Relaxed surfaces of AlSc3N4 (R-3m)

Miller indices refer to the conventional cell with roughly a = 3.1 Å, c = 29.9 Å. A slab's termination, or an adsorbate's site, needn't be the most stable one. Unless it was free, the lattice is the bulk crystal's, which may come from another functional.

A (01-18) slab (5 Al, 20 N and 15 Sc atoms), relaxed in r2SCAN:
40
Lattice="3.1107 0 0 0 12.4074 0 0 0 23.8473" pbc="T T F"
Sc 1.555 1.552 7.487
N 0 3.144 7.526
Sc 1.555 10.721 7.489
N 0 12.335 7.469
Sc 1.555 4.745 7.595
N 0 9.098 7.569
N 0 6.297 7.696
Al 1.555 7.673 7.79
N 1.555 1.558 9.67
Sc 0 3.146 9.724
Sc 0 9.198 9.727
N 1.555 10.777 9.674
Sc 0 12.37 9.66
N 1.555 4.733 9.791
Al 0 6.145 9.789
N 1.555 7.596 9.762
Sc 1.555 1.582 11.918
Al 1.555 4.608 11.924
N 0 6.033 11.879
Sc 1.555 7.635 11.929
Sc 1.555 10.812 11.924
N 0 12.396 11.897
N 0 3.184 11.968
N 0 9.229 11.95
Sc 0 0.019 14.121
N 1.555 1.621 14.085
Al 0 3.072 14.058
N 1.555 4.484 14.057
Sc 0 6.071 14.123
N 1.555 7.659 14.178
Sc 0 9.254 14.187
N 1.555 10.848 14.173
Al 1.555 1.544 16.057
N 0 2.92 16.152
N 0 0.119 16.279
Sc 1.555 4.472 16.252
N 0 6.073 16.321
Sc 1.555 7.665 16.361
N 0 9.289 16.378
Sc 1.555 10.904 16.359
